Computed properties of Ti4GaSi (I422)

Ti4GaSi was built from Zr4GaSi (I422; itself a constructed crystal) by replacing Zr by Ti.

The geometry is from r2SCAN (our DFT code, 500 eV cutoff) under symmetry constraints. Values from PBEsol (our DFT code) follow a separate relaxation.

Computing times, on virtual CPUs of a shared AMD EPYC server
Method | k-points | One run
r2SCAN (our DFT code) | 8×8×8 | 43 s on 1 CPU
PBEsol (our DFT code) | 8×8×8 | 26 s on 1 CPU
MS2 (GPAW) | 8×8×8 | not given
HSE06 (our DFT code) | 7×7×7 | 48 s on 4 CPUs
HISS (our DFT code) | 7×7×7 | 51 s on 4 CPUs
One run is the wall time to compute the 6-atom cell from scratch, at fixed geometry with those k-points, plus any analysis of its bands, orbitals and charges, which differs between methods.

The plasma energy is the unscreened one, from the bands' slopes on the Fermi surface, which was sampled on a fine grid of its own, and not on the k-mesh. It is not the plasmon's energy, which is shifted by transitions between bands. Among metals that have been measured, Drude fits to optical data mostly come within 10% of such values for simple and noble metals. They are up to about 40% lower for transition metals and their compounds, and lower still for strongly correlated ones. The mean over directions is a root mean square, and can be far from the value in any one direction: here the values in the basal plane and along c differ by a factor of up to 1.7. The resistivity is only the part that phonons cause in a perfect, ordered crystal, by the Boltzmann equation with harmonic phonons and no thermal expansion. In tests, half of 74 compounds measured 1.1 to 2 times r2SCAN's value, or 1.2 to 2.1 times PBEsol's, in part from their defects. A quarter measured more, carbides often several times as much, and a few about a third less than was computed. The mean over directions is the inverse of the mean conductivity, and is near a polycrystal's value.

Property | Method and value
Formation energy (eV/atom) | r2SCAN gives −0.543, PBEsol gives −0.538
Volume per atom (Å³) | r2SCAN gives 15.94, PBEsol gives 15.60
Resistivity from phonons at 300 K (mean over directions), in μΩ cm | r2SCAN gives 33.1, PBEsol gives 38.9
Drude plasma energy (mean over directions), in eV | r2SCAN gives 3.57, PBEsol gives 3.45

It has no band gap in r2SCAN, and the states at the Fermi level are mainly Ti d. It has none in HSE06 or HISS either.

At 0 K, r2SCAN finds no imaginary vibration in a supercell of 48 atoms.

data_Ti4GaSi
_symmetry_space_group_name_H-M 'I422'
_symmetry_Int_Tables_number 97
_cell_length_a 6.205
_cell_length_b 6.205
_cell_length_c 4.968
_cell_angle_alpha 90
_cell_angle_beta 90
_cell_angle_gamma 90
loop_
_atom_site_label
_atom_site_fract_x
_atom_site_fract_y
_atom_site_fract_z
Si1 0 0 0.5
Ga1 0 0 0
Ti1 0.3486 0.1514 0.25